Relaxed structures from a DFT study of a free-standing (001) film of 7 cation layers cut from α-PbO2-type (Pbcn) TiO2; indexed on a 4.5 × 5.5 × 4.9 Å cell, bare

They can include metastable forms, forms that only their symmetry keeps from distorting, and reference structures, such as a clean host or a free molecule. Many lattices were held, and may come from another functional. Learned potentials proposed many of the starting structures, and made any amorphous part.

A film (28 O and 14 Ti atoms), relaxed in r2SCAN+rVV10:
42
Lattice="4.5346 0 0 0 5.4975 0 0 0 30.2" pbc="T T F"
O 3.475 2.294 6.992
O 3.319 5.043 6.998
Ti 4.294 0.911 7.821
Ti 2.502 3.656 7.819
O 1.281 2.085 8.532
O 0.978 4.834 8.532
O 3.489 0.722 9.436
O 3.308 3.469 9.434
Ti 2.15 1.869 10.188
Ti 0.111 4.617 10.186
O 1.034 0.662 11.039
O 1.227 3.411 11.038
O 3.295 2.121 11.832
O 3.498 4.87 11.83
Ti 4.49 0.994 12.671
Ti 2.305 3.743 12.671
O 1.22 2.107 13.489
O 1.038 4.856 13.487
O 3.488 0.651 14.277
O 3.307 3.399 14.276
Ti 2.263 1.805 15.1
Ti 4.53 4.554 15.1
O 1.039 0.65 15.924
O 1.22 3.399 15.923
O 3.304 2.107 16.713
O 3.486 4.856 16.711
Ti 0.037 0.994 17.529
Ti 2.222 3.743 17.529
O 1.229 2.121 18.37
O 1.026 4.87 18.368
O 3.493 0.662 19.162
O 3.3 3.411 19.161
Ti 2.376 1.868 20.014
Ti 4.416 4.617 20.012
O 1.039 0.72 20.766
O 1.219 3.47 20.764
O 3.243 2.085 21.668
O 3.546 4.833 21.667
Ti 0.232 0.907 22.38
Ti 2.024 3.658 22.379
O 1.049 2.294 23.202
O 1.205 5.043 23.208

A film (28 O and 14 Ti atoms), relaxed in r2SCAN+rVV10:
42
Lattice="4.5346 0 0 0 5.4975 0 0 0 30.3" pbc="T T F"
O 3.397 0.615 6.991
O 3.392 3.364 6.992
Ti 4.011 1.991 8.014
Ti 2.779 4.74 8.015
O 1.222 2.007 8.635
O 1.034 4.756 8.635
O 3.382 0.626 9.47
O 3.41 3.374 9.471
Ti 2.115 1.899 10.263
Ti 0.14 4.647 10.263
O 1.009 0.672 11.121
O 1.249 3.421 11.121
O 3.282 2.092 11.918
O 3.508 4.841 11.917
Ti 4.474 0.976 12.766
Ti 2.316 3.725 12.767
O 1.215 2.088 13.58
O 1.041 4.836 13.579
O 3.482 0.626 14.372
O 3.311 3.374 14.371
Ti 2.255 1.785 15.192
Ti 0 4.533 15.193
O 1.037 0.628 16.018
O 1.221 3.377 16.017
O 3.302 2.081 16.808
O 3.488 4.829 16.807
Ti 0.033 0.97 17.627
Ti 2.223 3.718 17.627
O 1.229 2.095 18.467
O 1.027 4.844 18.465
O 3.493 0.636 19.261
O 3.299 3.385 19.26
Ti 2.375 1.842 20.113
Ti 4.416 4.591 20.111
O 1.039 0.692 20.866
O 1.219 3.442 20.864
O 3.242 2.056 21.768
O 3.547 4.805 21.767
Ti 0.233 0.876 22.481
Ti 2.024 3.627 22.48
O 1.048 2.264 23.304
O 1.206 5.012 23.309

A film (28 O and 14 Ti atoms), relaxed in r2SCAN+rVV10:
42
Lattice="4.5346 0 0 0 5.4975 0 0 0 30.4" pbc="T T F"
O 3.402 0.613 7
O 3.396 3.361 7
Ti 4.016 1.988 8.022
Ti 2.783 4.738 8.022
O 1.227 2.005 8.643
O 1.038 4.754 8.643
O 3.386 0.623 9.478
O 3.414 3.372 9.479
Ti 2.121 1.898 10.271
Ti 0.143 4.646 10.271
O 1.014 0.67 11.128
O 1.252 3.419 11.129
O 3.287 2.091 11.925
O 3.512 4.84 11.924
Ti 4.482 0.976 12.772
Ti 2.318 3.725 12.773
O 1.221 2.086 13.587
O 1.044 4.835 13.585
O 3.488 0.626 14.379
O 3.314 3.374 14.378
Ti 2.266 1.786 15.2
Ti 4.533 4.535 15.2
O 1.047 0.625 16.023
O 1.221 3.374 16.021
O 3.311 2.086 16.815
O 3.489 4.835 16.813
Ti 0.05 0.976 17.627
Ti 2.215 3.725 17.628
O 1.244 2.09 18.476
O 1.02 4.839 18.475
O 3.519 0.669 19.272
O 3.281 3.418 19.272
Ti 2.411 1.896 20.129
Ti 4.388 4.646 20.13
O 1.147 0.622 20.921
O 1.119 3.371 20.922
O 3.305 2.004 21.757
O 3.495 4.753 21.757
Ti 0.516 1.988 22.378
Ti 1.749 4.736 22.378
O 1.13 0.612 23.4
O 1.135 3.36 23.4
